Relaxed structures from a DFT study of interstitial H at the coherent twin boundary on (111) in ZnTe (F-43m)

They can include metastable forms and reference structures, such as a clean host or a free molecule. Learned potentials proposed many of the starting structures, and made any amorphous part.

A guest at one site (HTe120Zn120, charge +1), relaxed in r2SCAN:
241
Lattice="12.9704 -7.4884 0 0 14.9769 0 0 0 35.3345" pbc="T T T"
H 0.001 0.002 1.339
Te 6.487 -3.743 2.633
Te 10.797 -3.733 2.63
Te 4.339 0.009 2.63
Te 8.648 0.002 2.631
Te 6.485 3.746 2.633
Te 10.808 3.731 2.63
Te 2.175 3.755 2.629
Te 0.001 7.492 2.633
Te 4.324 7.491 2.631
Te 8.634 7.497 2.63
Te 2.164 11.219 2.63
Te 0.001 0.002 3.024
Zn 8.64 -4.986 3.539
Zn 6.499 -1.252 3.53
Zn 10.808 -1.232 3.53
Zn 4.332 2.503 3.539
Zn 8.636 2.49 3.53
Zn 6.473 6.237 3.53
Zn 2.164 6.257 3.53
Zn 0.001 9.978 3.539
Zn 4.336 9.978 3.53
Zn 2.3 -1.325 3.601
Zn 0.001 2.657 3.6
Zn 10.672 6.163 3.601
Te 8.644 -4.988 6.173
Te 2.177 -1.254 6.218
Te 6.488 -1.246 6.169
Te 10.809 -1.244 6.169
Te 0.001 2.515 6.218
Te 4.328 2.501 6.173
Te 8.647 2.497 6.169
Te 2.164 6.244 6.169
Te 6.484 6.242 6.169
Te 10.795 6.234 6.218
Te 0.001 9.982 6.173
Te 4.326 9.985 6.169
Zn 10.794 -6.229 7.084
Zn 4.352 -2.51 7.091
Zn 8.649 -2.49 7.069
Zn 6.489 1.247 7.069
Zn 10.805 1.249 7.069
Zn 2.179 1.26 7.084
Zn 0.001 5.026 7.091
Zn 4.323 4.999 7.069
Zn 8.621 4.979 7.091
Zn 2.167 8.738 7.069
Zn 6.483 8.735 7.069
Zn 0.001 12.464 7.084
Te 10.809 -6.238 9.725
Te 4.33 -2.498 9.73
Te 8.649 -2.494 9.716
Te 6.486 1.249 9.716
Te 2.164 1.251 9.725
Te 10.809 1.251 9.716
Te 0.001 5.001 9.73
Te 4.323 4.995 9.716
Te 8.642 4.991 9.73
Te 2.164 8.74 9.716
Te 6.487 8.737 9.716
Te 0.001 12.482 9.725
Zn 8.644 -4.988 10.611
Zn 2.166 -1.248 10.612
Zn 6.492 -1.245 10.613
Zn 10.805 -1.242 10.613
Zn 0.001 2.502 10.612
Zn 4.328 2.5 10.611
Zn 8.646 2.493 10.613
Zn 2.167 6.247 10.613
Zn 6.48 6.244 10.613
Zn 10.807 6.241 10.612
Zn 0.001 9.982 10.611
Zn 4.326 9.981 10.613
Te 8.647 -4.99 13.247
Te 2.163 -1.246 13.248
Te 6.488 -1.245 13.249
Te 10.808 -1.245 13.249
Te 0.001 2.499 13.248
Te 4.325 2.499 13.247
Te 8.648 2.497 13.249
Te 2.164 6.243 13.249
Te 6.485 6.243 13.249
Te 10.809 6.242 13.248
Te 0.001 9.986 13.247
Te 4.325 9.985 13.249
Zn 6.486 -3.742 14.13
Zn 10.809 -3.742 14.13
Zn 0.001 0.002 14.13
Zn 4.325 0.002 14.13
Zn 8.648 0.002 14.134
Zn 2.164 3.747 14.13
Zn 6.487 3.746 14.13
Zn 10.81 3.745 14.13
Zn 0.001 7.49 14.13
Zn 4.324 7.49 14.134
Zn 8.647 7.491 14.13
Zn 2.163 11.234 14.13
Te 6.486 -3.742 16.772
Te 10.809 -3.742 16.771
Te 0.001 0.002 16.772
Te 4.324 0.002 16.771
Te 8.648 0.002 16.775
Te 2.163 3.746 16.772
Te 6.486 3.746 16.772
Te 10.81 3.746 16.771
Te 0.001 7.49 16.772
Te 4.324 7.49 16.775
Te 8.648 7.491 16.771
Te 2.163 11.235 16.771
Zn 10.809 -6.238 17.651
Zn 4.324 -2.494 17.651
Zn 8.648 -2.495 17.652
Zn 2.163 1.25 17.651
Zn 6.486 1.25 17.652
Zn 10.81 1.25 17.652
Zn 0.001 4.994 17.651
Zn 4.324 4.994 17.652
Zn 8.648 4.994 17.651
Zn 2.162 8.739 17.652
Zn 6.487 8.739 17.652
Zn 0.001 12.483 17.651
Te 10.81 -6.238 20.297
Te 4.324 -2.494 20.296
Te 8.648 -2.495 20.297
Te 2.163 1.25 20.297
Te 6.486 1.25 20.297
Te 10.81 1.25 20.297
Te 0.001 4.994 20.296
Te 4.325 4.994 20.297
Te 8.648 4.994 20.296
Te 2.162 8.739 20.297
Te 6.487 8.739 20.297
Te 0.001 12.483 20.297
Zn 8.648 -4.99 21.173
Zn 2.163 -1.246 21.172
Zn 6.486 -1.246 21.172
Zn 10.809 -1.246 21.172
Zn 0.001 2.498 21.172
Zn 4.324 2.498 21.173
Zn 8.648 2.498 21.172
Zn 2.163 6.242 21.172
Zn 6.486 6.243 21.172
Zn 10.81 6.242 21.172
Zn 0.001 9.987 21.173
Zn 4.324 9.986 21.172
Te 8.648 -4.99 23.822
Te 2.163 -1.246 23.821
Te 6.486 -1.245 23.82
Te 10.809 -1.246 23.82
Te 0.001 2.498 23.821
Te 4.325 2.498 23.822
Te 8.649 2.498 23.82
Te 2.164 6.242 23.82
Te 6.486 6.243 23.82
Te 10.81 6.242 23.821
Te 0.001 9.986 23.822
Te 4.324 9.986 23.82
Zn 6.485 -3.741 24.697
Zn 10.81 -3.742 24.699
Zn 0.001 0.002 24.699
Zn 4.325 0.002 24.699
Zn 8.648 0.002 24.7
Zn 2.163 3.747 24.699
Zn 6.488 3.747 24.697
Zn 10.809 3.746 24.699
Zn 0.001 7.489 24.697
Zn 4.324 7.49 24.7
Zn 8.648 7.49 24.699
Zn 2.163 11.234 24.699
Te 6.482 -3.739 27.359
Te 10.809 -3.741 27.362
Te 0.001 0.002 27.363
Te 4.326 0.002 27.362
Te 8.648 0.002 27.363
Te 2.164 3.747 27.362
Te 6.491 3.749 27.359
Te 10.809 3.745 27.362
Te 0.001 7.485 27.359
Te 4.325 7.491 27.363
Te 8.647 7.491 27.362
Te 2.164 11.234 27.362
Zn 8.643 -4.987 28.226
Zn 2.164 -1.246 28.233
Zn 6.488 -1.245 28.24
Zn 10.809 -1.245 28.24
Zn 0.001 2.499 28.233
Zn 4.33 2.501 28.226
Zn 8.648 2.497 28.24
Zn 2.164 6.243 28.24
Zn 6.485 6.243 28.24
Zn 10.809 6.242 28.233
Zn 0.001 9.981 28.226
Zn 4.325 9.985 28.24
Te 8.63 -4.98 30.879
Te 2.165 -1.247 30.89
Te 6.488 -1.245 30.894
Te 10.808 -1.245 30.894
Te 0.001 2.501 30.89
Te 4.342 2.509 30.879
Te 8.648 2.496 30.894
Te 2.165 6.243 30.894
Te 6.485 6.244 30.894
Te 10.807 6.241 30.89
Te 0.001 9.966 30.879
Te 4.324 9.984 30.894
Zn 10.787 -6.225 31.719
Zn 2.186 1.263 31.718
Zn 0.001 12.457 31.719
Zn 4.33 -2.497 31.76
Zn 8.649 -2.49 31.773
Zn 6.489 1.248 31.773
Zn 10.806 1.249 31.773
Zn 0.001 5.001 31.76
Zn 4.324 4.998 31.773
Zn 8.643 4.991 31.76
Zn 2.167 8.737 31.773
Zn 6.483 8.736 31.773
Te 10.753 -6.206 34.395
Te 4.342 -2.504 34.418
Te 8.65 -2.493 34.429
Te 6.486 1.248 34.429
Te 2.219 1.283 34.395
Te 10.808 1.251 34.429
Te 0.001 5.014 34.418
Te 4.323 4.996 34.429
Te 8.631 4.985 34.418
Te 2.165 8.74 34.429
Te 6.486 8.737 34.429
Te 0.001 12.417 34.395
Zn 0.001 0.002 34.664
Zn 6.5 -3.75 35.323
Zn 10.825 -3.701 35.316
Zn 4.353 -0.032 35.316
Zn 8.648 0.002 35.318
Zn 6.472 3.738 35.323
Zn 10.766 3.739 35.316
Zn 2.148 3.788 35.316
Zn 0.001 7.507 35.323
Zn 4.325 7.491 35.318
Zn 8.62 7.457 35.316
Zn 2.206 11.228 35.316

A guest at one site (HTe120Zn120, charge +1), relaxed in r2SCAN:
241
Lattice="12.9704 -7.4884 0 0 14.9769 0 0 0 35.3345" pbc="T T T"
Te 6.488 -3.743 2.626
Te 10.812 -3.743 2.626
Te 0.003 0.001 2.626
Te 4.326 0.001 2.626
Te 8.651 0.002 2.625
Te 2.165 3.745 2.626
Te 6.489 3.745 2.626
Te 10.812 3.745 2.626
Te 0.004 7.49 2.626
Te 4.327 7.489 2.625
Te 8.65 7.49 2.626
Te 2.165 11.234 2.626
Zn 8.65 -4.991 3.5
Zn 2.165 -1.247 3.501
Zn 6.489 -1.246 3.499
Zn 10.812 -1.247 3.5
Zn 0.003 2.497 3.5
Zn 4.327 2.497 3.501
Zn 8.651 2.497 3.501
Zn 2.165 6.241 3.501
Zn 6.488 6.241 3.5
Zn 10.812 6.242 3.5
Zn 0.003 9.986 3.501
Zn 4.327 9.985 3.498
Te 6.492 -1.246 6.149
Te 4.328 9.982 6.149
Te 8.651 -4.992 6.152
Te 2.167 -1.248 6.153
Te 10.814 -1.247 6.151
Te 0.005 2.497 6.152
Te 4.329 2.497 6.153
Te 8.652 2.496 6.152
Te 2.167 6.241 6.152
Te 6.49 6.24 6.151
Te 10.813 6.241 6.152
Te 0.005 9.984 6.153
Zn 10.813 -6.24 7.028
Zn 4.332 -2.498 7.02
Zn 8.653 -2.495 7.027
Zn 2.167 1.249 7.028
Zn 6.49 1.249 7.03
Zn 10.814 1.248 7.031
Zn 0.005 4.993 7.028
Zn 4.329 4.993 7.031
Zn 8.651 4.992 7.028
Zn 2.166 8.737 7.031
Zn 6.49 8.736 7.027
Zn 0.005 12.48 7.028
Te 10.814 -6.24 9.695
Te 4.34 -2.503 9.685
Te 8.655 -2.494 9.693
Te 2.169 1.249 9.695
Te 6.492 1.248 9.696
Te 10.814 1.247 9.697
Te 0.007 4.995 9.693
Te 4.33 4.992 9.697
Te 8.65 4.99 9.693
Te 2.168 8.735 9.696
Te 6.49 8.733 9.693
Te 0.005 12.478 9.695
Zn 2.179 -1.255 10.539
Zn 8.649 -4.991 10.559
Zn 6.494 -1.248 10.57
Zn 10.815 -1.248 10.572
Zn 0.005 2.5 10.56
Zn 4.332 2.497 10.571
Zn 8.653 2.495 10.573
Zn 2.169 6.24 10.573
Zn 6.491 6.239 10.572
Zn 10.81 6.238 10.56
Zn 0.006 9.981 10.571
Zn 4.33 9.981 10.57
Te 8.638 -4.984 13.218
Te 2.204 -1.27 13.199
Te 6.498 -1.249 13.225
Te 10.817 -1.248 13.229
Te 0.008 2.511 13.224
Te 4.335 2.5 13.228
Te 8.654 2.495 13.228
Te 2.169 6.239 13.228
Te 6.492 6.238 13.229
Te 10.802 6.231 13.224
Te 0.005 9.977 13.228
Te 4.333 9.979 13.225
Zn 0.022 -0.01 13.937
Zn 6.479 -3.737 14.112
Zn 10.794 -3.749 14.075
Zn 4.348 0.009 14.099
Zn 8.655 0 14.106
Zn 2.182 3.748 14.104
Zn 6.498 3.744 14.112
Zn 10.818 3.729 14.104
Zn 0.009 7.482 14.112
Zn 4.33 7.486 14.106
Zn 8.646 7.508 14.075
Zn 2.169 11.212 14.099
Te 0.32 -0.182 16.635
Te 10.802 -3.675 16.748
Te 8.587 7.464 16.748
Te 6.49 -3.744 16.765
Te 4.373 -0.009 16.757
Te 8.653 0.02 16.759
Te 10.801 3.739 16.761
Te 2.165 3.759 16.761
Te 6.488 3.75 16.765
Te -0.001 7.487 16.765
Te 4.312 7.478 16.759
Te 2.198 11.199 16.757
H 11.915 -6.876 17.197
Zn 4.338 -2.501 17.671
Zn 8.615 -2.45 17.666
Zn 10.814 1.241 17.667
Zn 2.313 1.318 17.706
Zn 6.512 1.266 17.669
Zn 0.023 5.011 17.689
Zn 4.334 4.996 17.667
Zn 8.645 4.967 17.689
Zn 2.162 8.708 17.669
Zn 6.432 8.745 17.666
Zn 0.018 12.319 17.706
Zn 10.279 -5.931 17.876
Te 4.324 -2.494 20.307
Te 8.641 -2.487 20.307
Te 12.967 -2.474 20.316
Te 2.162 1.252 20.319
Te 6.481 1.252 20.307
Te 10.805 1.255 20.306
Te 4.318 4.997 20.306
Te 8.629 4.988 20.316
Te 2.159 8.742 20.307
Te 6.477 8.742 20.307
Te -0.001 12.483 20.319
Te 10.796 -6.23 20.378
Zn 8.606 -4.966 21.24
Zn 2.172 -1.251 21.204
Zn 6.48 -1.24 21.203
Zn 10.797 -1.235 21.206
Zn 0.02 2.537 21.206
Zn 4.331 2.508 21.208
Zn 8.642 2.489 21.207
Zn 12.966 2.488 21.208
Zn 6.47 6.249 21.206
Zn 10.786 6.207 21.206
Zn 2.168 6.253 21.207
Zn 4.316 9.99 21.203
Te 12.968 -4.987 23.838
Te 2.16 -1.244 23.837
Te 6.481 -1.242 23.839
Te 10.804 -1.241 23.84
Te 4.321 2.502 23.841
Te 8.643 2.5 23.841
Te 12.967 2.5 23.841
Te 2.159 6.246 23.841
Te 6.48 6.245 23.84
Te 10.806 6.245 23.838
Te 4.319 9.989 23.839
Te 8.635 -4.983 23.861
Zn 6.47 -3.733 24.743
Zn 10.807 -3.734 24.735
Zn 0 0.003 24.731
Zn 4.322 0.006 24.734
Zn 8.642 0.004 24.736
Zn 12.968 0.004 24.734
Zn 6.483 3.749 24.734
Zn 10.805 3.746 24.734
Zn 2.161 3.751 24.734
Zn 4.32 7.494 24.736
Zn 8.64 7.49 24.735
Zn 2.159 11.235 24.734
Te 12.968 -7.484 27.378
Te 6.481 -3.739 27.387
Te 10.808 -3.74 27.381
Te 4.321 0.004 27.38
Te 8.645 0.004 27.382
Te 12.968 0.004 27.381
Te 2.16 3.748 27.38
Te 6.484 3.748 27.381
Te 10.807 3.748 27.38
Te 4.322 7.493 27.382
Te 8.645 7.492 27.381
Te 2.159 11.237 27.38
Zn 8.645 -4.988 28.269
Zn 2.16 -1.244 28.269
Zn 6.482 -1.242 28.273
Zn 10.807 -1.244 28.271
Zn -0.001 2.5 28.27
Zn 4.322 2.5 28.27
Zn 8.645 2.5 28.27
Zn 12.969 2.5 28.27
Zn 2.16 6.245 28.27
Zn 6.483 6.244 28.271
Zn 10.808 6.244 28.27
Zn 4.319 9.989 28.273
Te 8.647 -4.989 30.908
Te 2.161 -1.245 30.908
Te 6.485 -1.244 30.911
Te 10.808 -1.245 30.909
Te 0 2.499 30.908
Te 4.323 2.499 30.908
Te 8.647 2.499 30.909
Te 2.161 6.243 30.909
Te 6.485 6.243 30.909
Te 10.809 6.244 30.908
Te 0 9.988 30.908
Te 4.322 9.988 30.911
Zn 10.809 -6.237 31.79
Zn 4.323 -2.493 31.791
Zn 8.647 -2.493 31.79
Zn 2.162 1.251 31.79
Zn 6.485 1.252 31.791
Zn 10.809 1.251 31.79
Zn 0 4.995 31.79
Zn 4.323 4.995 31.79
Zn 8.647 4.995 31.79
Zn 2.161 8.739 31.791
Zn 6.485 8.74 31.79
Zn 0 12.484 31.79
Te 10.81 -6.238 34.434
Te 4.325 -2.494 34.435
Te 8.649 -2.494 34.434
Te 2.163 1.25 34.434
Te 6.487 1.25 34.435
Te 10.811 1.25 34.434
Te 0.002 4.994 34.434
Te 4.325 4.994 34.434
Te 8.649 4.994 34.434
Te 2.163 8.739 34.435
Te 6.487 8.739 34.434
Te 0.001 12.483 34.434
Zn 6.487 -3.742 35.312
Zn 10.81 -3.742 35.313
Zn 0.002 0.002 35.312
Zn 4.325 0.002 35.313
Zn 8.649 0.002 35.312
Zn 2.163 3.746 35.313
Zn 6.487 3.746 35.313
Zn 10.81 3.746 35.313
Zn 0.002 7.49 35.313
Zn 4.325 7.49 35.312
Zn 8.649 7.491 35.313
Zn 2.163 11.235 35.313

A guest at one site (HTe120Zn120, charge +1), relaxed in r2SCAN:
241
Lattice="12.9704 -7.4884 0 0 14.9769 0 0 0 35.3345" pbc="T T T"
Te 0.32 0.186 2.499
Te 6.488 -3.746 2.628
Te 10.801 -3.734 2.625
Te 4.374 0.014 2.621
Te 8.653 -0.016 2.623
Te 6.49 3.748 2.628
Te 10.802 3.679 2.61
Te 2.198 3.783 2.621
Te -0.001 7.494 2.628
Te 4.312 7.504 2.623
Te 8.586 7.517 2.611
Te 2.166 11.223 2.625
H 11.916 6.879 3.06
Zn 6.513 -1.262 3.532
Zn 10.814 -1.237 3.531
Zn 4.338 2.506 3.535
Zn 8.616 2.454 3.53
Zn 6.432 6.237 3.53
Zn 2.162 6.273 3.532
Zn 4.335 9.986 3.531
Zn 8.646 -4.963 3.553
Zn 2.314 -1.313 3.57
Zn 0.018 2.662 3.569
Zn 0.024 9.971 3.553
Zn 10.277 5.935 3.739
Te 10.805 -1.25 6.169
Te 2.162 -1.248 6.182
Te 6.482 -1.248 6.17
Te -0.001 2.498 6.182
Te 4.325 2.498 6.17
Te 8.641 2.492 6.17
Te 12.967 2.479 6.179
Te 2.159 6.239 6.17
Te 6.478 6.24 6.17
Te 10.797 6.235 6.239
Te 4.319 9.984 6.169
Te 8.629 9.993 6.179
Zn 10.786 -6.202 7.073
Zn 8.642 -2.484 7.075
Zn 12.967 -2.484 7.077
Zn 6.481 1.244 7.071
Zn 10.796 1.239 7.075
Zn 2.173 1.256 7.072
Zn 4.316 4.993 7.071
Zn 8.607 4.971 7.108
Zn 2.168 8.728 7.075
Zn 6.47 8.732 7.075
Zn 0.021 12.444 7.073
Zn 4.331 12.473 7.077
Te 10.806 -6.24 9.715
Te 8.644 -2.496 9.718
Te 12.967 -2.495 9.719
Te 2.159 1.248 9.715
Te 6.48 1.245 9.716
Te 10.804 1.248 9.718
Te 4.317 4.991 9.716
Te 8.634 4.986 9.739
Te 12.968 4.992 9.715
Te 2.16 8.736 9.719
Te 6.481 8.735 9.718
Te 4.322 12.479 9.719
Zn 2.162 -1.248 10.609
Zn 6.483 -1.249 10.612
Zn 10.805 -1.248 10.612
Zn -0.001 2.498 10.609
Zn 4.321 2.496 10.61
Zn 8.64 2.485 10.618
Zn 12.967 2.493 10.61
Zn 2.159 6.241 10.612
Zn 6.471 6.243 10.618
Zn 10.804 6.239 10.609
Zn 4.32 9.983 10.613
Zn 8.642 9.985 10.61
Te 8.645 -4.992 13.245
Te 12.968 -4.992 13.245
Te 2.159 -1.248 13.245
Te 6.483 -1.248 13.247
Te 10.806 -1.248 13.248
Te 4.321 2.496 13.246
Te 12.968 2.497 13.245
Te 2.159 6.241 13.247
Te 10.807 6.241 13.244
Te 4.321 9.985 13.248
Te 8.644 2.494 13.252
Te 6.48 6.241 13.252
Zn 12.969 -7.488 14.13
Zn 6.483 -3.744 14.131
Zn 10.807 -3.744 14.131
Zn 4.321 0 14.131
Zn 8.644 -0.002 14.135
Zn 12.968 0.001 14.131
Zn 2.159 3.745 14.131
Zn 6.481 3.744 14.133
Zn 10.807 3.744 14.13
Zn 4.319 7.49 14.135
Zn 8.644 7.489 14.13
Zn 2.16 11.233 14.131
Te 6.485 -3.743 16.772
Te 10.808 -3.743 16.771
Te -0.001 0.001 16.771
Te 4.322 0.001 16.772
Te 8.646 0 16.774
Te 2.16 3.745 16.772
Te 6.484 3.745 16.773
Te 10.808 3.746 16.771
Te -0.001 7.49 16.772
Te 4.322 7.49 16.774
Te 8.646 7.489 16.771
Te 2.161 11.234 16.771
Zn 10.808 -6.239 17.653
Zn 4.323 -2.495 17.653
Zn 8.646 -2.496 17.654
Zn 2.161 1.249 17.653
Zn 6.484 1.249 17.654
Zn 10.808 1.25 17.653
Zn -0.001 4.994 17.653
Zn 4.322 4.993 17.654
Zn 8.646 4.993 17.653
Zn 2.16 8.738 17.654
Zn 6.485 8.738 17.653
Zn -0.001 12.482 17.653
Te 10.809 -6.238 20.297
Te 4.324 -2.494 20.297
Te 8.648 -2.494 20.298
Te 2.162 1.25 20.298
Te 6.485 1.25 20.298
Te 10.809 1.25 20.297
Te 0 4.994 20.297
Te 4.324 4.994 20.298
Te 8.647 4.994 20.297
Te 2.162 8.739 20.298
Te 6.486 8.739 20.297
Te 0 12.483 20.297
Zn 8.648 -4.99 21.176
Zn 2.162 -1.246 21.176
Zn 6.486 -1.246 21.176
Zn 10.809 -1.246 21.175
Zn 0 2.498 21.176
Zn 4.324 2.498 21.176
Zn 8.648 2.498 21.175
Zn 2.162 6.243 21.176
Zn 6.486 6.243 21.175
Zn 10.809 6.242 21.175
Zn 0 9.987 21.176
Zn 4.324 9.987 21.175
Te 8.649 -4.989 23.823
Te 2.164 -1.245 23.823
Te 6.487 -1.245 23.823
Te 10.811 -1.245 23.823
Te 0.002 2.499 23.823
Te 4.326 2.499 23.824
Te 8.65 2.499 23.822
Te 2.164 6.243 23.823
Te 6.487 6.244 23.822
Te 10.811 6.243 23.823
Te 0.002 9.988 23.824
Te 4.326 9.988 23.823
Zn 6.487 -3.741 24.704
Zn 10.811 -3.741 24.703
Zn 0.002 0.003 24.704
Zn 4.326 0.003 24.703
Zn 8.649 0.003 24.703
Zn 2.164 3.748 24.703
Zn 6.489 3.748 24.7
Zn 10.811 3.747 24.703
Zn 0.002 7.491 24.704
Zn 4.325 7.492 24.703
Zn 8.649 7.492 24.703
Zn 2.164 11.236 24.703
Te 6.489 -3.74 27.365
Te 10.813 -3.739 27.365
Te 0.005 0.004 27.366
Te 4.328 0.004 27.365
Te 8.651 0.003 27.365
Te 2.166 3.749 27.365
Te 10.814 3.748 27.365
Te 6.493 3.75 27.361
Te 0.004 7.492 27.365
Te 4.327 7.493 27.365
Te 8.652 7.493 27.365
Te 2.167 11.236 27.365
Zn 8.651 -4.988 28.24
Zn 2.167 -1.245 28.24
Zn 6.49 -1.244 28.243
Zn 10.813 -1.243 28.243
Zn 0.004 2.501 28.24
Zn 4.331 2.502 28.233
Zn 8.652 2.499 28.239
Zn 2.166 6.245 28.243
Zn 6.489 6.246 28.239
Zn 10.813 6.245 28.239
Zn 0.005 9.988 28.24
Zn 4.328 9.988 28.243
Te 8.65 -4.985 30.893
Te 2.169 -1.245 30.895
Te 6.491 -1.244 30.896
Te 10.814 -1.243 30.896
Te 0.005 2.503 30.895
Te 4.34 2.507 30.885
Te 8.654 2.499 30.892
Te 2.167 6.246 30.896
Te 6.49 6.248 30.892
Te 10.814 6.245 30.895
Te 0.006 9.986 30.893
Te 4.329 9.989 30.896
Zn 2.179 1.259 31.734
Zn 10.81 -6.234 31.755
Zn 4.332 -2.493 31.767
Zn 8.653 -2.491 31.769
Zn 6.494 1.252 31.765
Zn 10.815 1.252 31.767
Zn 0.006 5 31.767
Zn 4.33 5 31.765
Zn 8.649 4.995 31.754
Zn 2.169 8.741 31.769
Zn 6.491 8.742 31.767
Zn 0.005 12.481 31.755
Te 10.802 -6.227 34.421
Te 4.335 -2.495 34.426
Te 8.654 -2.491 34.426
Te 2.204 1.274 34.397
Te 6.498 1.253 34.423
Te 10.816 1.252 34.426
Te 0.005 5.004 34.426
Te 4.333 5.003 34.423
Te 8.638 4.988 34.415
Te 2.168 8.742 34.426
Te 6.491 8.743 34.426
Te 0.008 12.47 34.421
Zn 0.022 0.014 35.135
Zn 6.498 -3.74 35.31
Zn 10.818 -3.725 35.303
Zn 4.348 -0.005 35.297
Zn 8.655 0.004 35.304
Zn 6.479 3.742 35.31
Zn 2.169 3.77 35.297
Zn 10.794 3.753 35.273
Zn 0.009 7.499 35.31
Zn 4.33 7.495 35.304
Zn 8.646 7.474 35.273
Zn 2.182 11.233 35.303
